Relaxed crystal structures

ScInHfS5 (P63mc), relaxed in r2SCAN+rVV10:
{"group": "P6_3mc", "cell": {"a": 3.711, "c": 31.044}, "sites": [["Sc", "2a", 0, 0, 0], ["In", "2b", "1/3", "2/3", 0.1305], ["Hf", "2b", "1/3", "2/3", 0.8129], ["S", "2a", 0, 0, 0.17], ["S", "2a", 0, 0, 0.3575], ["S", "2b", "1/3", "2/3", 0.0526], ["S", "2b", "1/3", "2/3", 0.2673], ["S", "2b", "1/3", "2/3", 0.9575]]}

ScInHfS5 (C2/c), relaxed in r2SCAN+rVV10:
{"group": "C2/c", "cell": {"a": 6.48, "b": 18.694, "c": 12.237, "beta": 99.8}, "sites": [["Sc", "4e", 0, 0.7422, 0.25], ["Sc", "4e", 0, 0.9519, 0.25], ["Hf", "4e", 0, 0.3505, 0.25], ["Hf", "4e", 0, 0.5443, 0.25], ["In", "8f", 0.0542, 0.1488, 0.4231], ["S", "8f", 0.4056, 0.1443, 0.3745], ["S", "8f", 0.3607, 0.7597, 0.373], ["S", "8f", 0.3693, 0.3461, 0.3665], ["S", "8f", 0.3673, 0.9475, 0.3636], ["S", "8f", 0.3557, 0.539, 0.376]]}

ScInHfS5 (Cm), relaxed in r2SCAN+rVV10:
{"group": "Cm", "cell": {"a": 12.521, "b": 3.671, "c": 9.256, "beta": 122.28}, "sites": [["Hf", "2a", 0, 0, 0], ["Sc", "2a", 0.58, 0, 0.3855], ["In", "2a", 0.4121, 0, 0.6112], ["S", "2a", -0.0087, 0, 0.4871], ["S", "2a", 0.6005, 0, 0.9179], ["S", "2a", 0.4002, 0, 0.0777], ["S", "2a", 0.1819, 0, 0.304], ["S", "2a", 0.8037, 0, 0.6847]]}

ScInHfS5 (P-1), relaxed in r2SCAN+rVV10:
{"group": "P-1", "cell": {"a": 9.708, "b": 10.642, "c": 7.469, "alpha": 90.54, "beta": 100.97, "gamma": 105.83}, "sites": [["Sc", "2i", 0.3118, 0.702, 0.4525], ["Hf", "2i", 0.3043, 0.6998, 0.95], ["Sc", "2i", 0.1013, 0.3958, 0.6403], ["Hf", "2i", 0.1023, 0.907, 0.1626], ["In", "2i", 0.2994, 0.0683, 0.7065], ["In", "2i", 0.3052, 0.3355, 0.1967], ["S", "2i", 0.0884, 0.1375, 0.1385], ["S", "2i", 0.1076, 0.6656, 0.1561], ["S", "2i", 0.2961, 0.4629, 0.9276], ["S", "2i", 0.3019, 0.9369, 0.9742], ["S", "2i", 0.084, 0.154, 0.6385], ["S", "2i", 0.1099, 0.6425, 0.6495], ["S", "2i", 0.3021, 0.4606, 0.4667], ["S", "2i", 0.3081, 0.9448, 0.4334], ["S", "2i", 0.5078, 0.2322, 0.2436], ["S", "2i", 0.5072, 0.2705, 0.7609]]}

ScInHfS5 (R3m), relaxed in r2SCAN+rVV10:
{"group": "R3m", "cell": {"a": 3.746, "c": 45.442}, "sites": [["Hf", "3a", 0, 0, 0], ["Sc", "3a", 0, 0, 0.1233], ["In", "3a", 0, 0, 0.5434], ["S", "3a", 0, 0, 0.6357], ["S", "3a", 0, 0, 0.3634], ["S", "3a", 0, 0, 0.7629], ["S", "3a", 0, 0, 0.4909], ["S", "3a", 0, 0, 0.2364]]}

ScInHfS5 (I41/amd), relaxed in r2SCAN+rVV10:
{"group": "I4_1/amd", "origin": 2, "cell": {"a": 7.483, "c": 52.688}, "sites": [["In", "8c", 0, 0, 0], ["Sc", "16h", 0, -0.02, 0.1974], ["Hf", "16h", 0, -0.0053, 0.3977], ["In", "8e", 0, 0.25, 0.2769], ["S", "16h", 0, -0.0046, 0.2476], ["S", "16h", 0, -0.0195, 0.4468], ["S", "16h", 0, -0.0099, 0.0489], ["S", "16h", 0, -0.0169, 0.6495], ["S", "16h", 0, -0.0169, 0.8508]]}

ScInHfS5 (R-3m), relaxed in r2SCAN+rVV10:
{"group": "R-3m", "cell": {"a": 7.483, "c": 91.05}, "sites": [["In", "3a", 0, 0, 0], ["Hf", "6c", 0, 0, 0.3969], ["Sc", "6c", 0, 0, 0.2031], ["Sc", "18h", 0.4979, 0.5021, 0.095], ["Hf", "18h", 0.5021, 0.4979, 0.3014], ["In", "9d", 0.5, 0, 0.5], ["In", "6c", 0, 0, 0.4723], ["In", "6c", 0, 0, 0.8781], ["S", "6c", 0, 0, 0.0478], ["S", "6c", 0, 0, 0.2509], ["S", "6c", 0, 0, 0.4461], ["S", "6c", 0, 0, 0.6496], ["S", "6c", 0, 0, 0.8492], ["S", "18h", 0.173, 0.827, 0.0814], ["S", "18h", 0.1747, 0.8253, 0.2848], ["S", "18h", 0.1782, 0.8218, 0.483], ["S", "18h", 0.1689, 0.8311, 0.6839], ["S", "18h", 0.1786, 0.8214, 0.8856]]}

ScInHfS5 (P-1), relaxed in r2SCAN+rVV10:
{"group": "P-1", "cell": {"a": 12.893, "b": 12.978, "c": 10.537, "alpha": 66.3, "beta": 65.98, "gamma": 80.4}, "sites": [["Sc", "1a", 0, 0, 0], ["Sc", "1d", 0.5, 0, 0], ["Hf", "1g", 0, 0.5, 0.5], ["Hf", "1e", 0.5, 0.5, 0], ["Hf", "2i", 0.0858, 0.794, 0.8187], ["Hf", "2i", 0.8066, 0.9049, 0.8801], ["Hf", "2i", 0.1795, 0.608, 0.6067], ["In", "2i", 0.919, 0.6955, 0.1988], ["In", "2i", 0.2857, 0.9081, 0.3915], ["Sc", "2i", 0.2863, 0.4062, 0.397], ["Sc", "2i", 0.3976, 0.2144, 0.197], ["Sc", "2i", 0.3893, 0.6964, 0.7174], ["In", "2i", 0.4498, 0.3505, 0.7197], ["In", "2i", 0.6515, 0.95, 0.325], ["S", "2i", 0.1037, 0.8088, 0.0368], ["S", "2i", 0.9974, 0.9898, 0.7603], ["S", "2i", 0.8958, 0.7081, 0.9546], ["S", "2i", 0.8082, 0.8925, 0.1381], ["S", "2i", 0.2885, 0.4123, 0.6414], ["S", "2i", 0.1926, 0.597, 0.3662], ["S", "2i", 0.0989, 0.3094, 0.5488], ["S", "2i", -0.0029, 0.5065, 0.7425], ["S", "2i", 0.488, 0.0083, 0.2472], ["S", "2i", 0.3952, 0.1919, 0.9616], ["S", "2i", 0.3021, 0.9136, 0.1385], ["S", "2i", 0.2054, 0.1099, 0.3383], ["S", "2i", 0.6911, 0.5951, 0.852], ["S", "2i", 0.5943, 0.7852, 0.5623], ["S", "2i", 0.5045, 0.5098, 0.7486], ["S", "2i", 0.409, 0.6927, 0.9448], ["S", "2i", 0.901, 0.2001, 0.4386], ["S", "2i", 0.8048, 0.3912, 0.1608], ["S", "2i", 0.7088, 0.1095, 0.3504], ["S", "2i", 0.6149, 0.2971, 0.5344]]}

ScInHfS5 (I41md), relaxed in r2SCAN+rVV10:
{"group": "I4_1md", "cell": {"a": 7.457, "c": 53.033}, "sites": [["Sc", "8b", 0, 0.2501, 0], ["In", "8b", 0, 0.2733, 0.1966], ["Sc", "8b", 0, 0.2299, 0.801], ["Hf", "8b", 0, 0.2556, 0.3957], ["Hf", "8b", 0, 0.2424, 0.6011], ["In", "4a", 0, 0, 0.2762], ["In", "4a", 0, 0, 0.4722], ["S", "8b", 0, 0.26, 0.2481], ["S", "8b", 0, 0.2421, 0.7515], ["S", "8b", 0, 0.2683, 0.4456], ["S", "8b", 0, 0.2303, 0.5523], ["S", "8b", 0, 0.261, 0.0476], ["S", "8b", 0, 0.2493, 0.9513], ["S", "8b", 0, 0.2663, 0.6481], ["S", "8b", 0, 0.2344, 0.3492], ["S", "8b", 0, 0.2657, 0.8495], ["S", "8b", 0, 0.2347, 0.1476]]}

Sc3InHf2S10 (I41/amd), relaxed in r2SCAN+rVV10:
{"group": "I4_1/amd", "origin": 2, "cell": {"a": 7.453, "c": 52.578}, "sites": [["Sc", "8c", 0, 0, 0], ["Sc", "16h", 0, -0.021, 0.1981], ["Hf", "16h", 0, -0.006, 0.3977], ["In", "8e", 0, 0.25, 0.2767], ["S", "16h", 0, -0.0094, 0.2478], ["S", "16h", 0, -0.0196, 0.4471], ["S", "16h", 0, -0.0097, 0.0482], ["S", "16h", 0, -0.0157, 0.6496], ["S", "16h", 0, -0.0158, 0.8506]]}

ScInHfS5 (P-1), relaxed in r2SCAN+rVV10:
{"group": "P-1", "cell": {"a": 6.428, "b": 9.796, "c": 18.115, "alpha": 83.34, "beta": 86.79, "gamma": 70.97}, "sites": [["Sc", "2i", 0.0535, 0.1291, 0.328], ["Sc", "2i", 0.3903, 0.1686, 0.1575], ["Sc", "2i", 0.4037, 0.2285, 0.8368], ["In", "2i", 0.1103, 0.306, 0.504], ["In", "2i", 0.2957, 0.902, 0.4966], ["In", "2i", 0.4945, 0.5343, 0.3823], ["Hf", "2i", 0.0112, 0.0365, 0.8432], ["Hf", "2i", 0.181, 0.5733, 0.1612], ["Hf", "2i", 0.2044, 0.6362, 0.8453], ["S", "2i", 0.0343, 0.0719, 0.5863], ["S", "2i", 0.0593, 0.1822, 0.0812], ["S", "2i", 0.0734, 0.2468, 0.7595], ["S", "2i", 0.1125, 0.3486, 0.242], ["S", "2i", 0.1302, 0.5192, 0.4094], ["S", "2i", 0.1362, 0.4187, 0.9147], ["S", "2i", 0.211, 0.6953, 0.5831], ["S", "2i", 0.2659, 0.7798, 0.0856], ["S", "2i", 0.2684, 0.8481, 0.7581], ["S", "2i", 0.3087, 0.9584, 0.2422], ["S", "2i", 0.3373, 0.0156, 0.9154], ["S", "2i", 0.3564, 0.1252, 0.4179], ["S", "2i", 0.4285, 0.2503, 0.5927], ["S", "2i", 0.459, 0.3897, 0.0853], ["S", "2i", 0.4792, 0.4537, 0.7589]]}
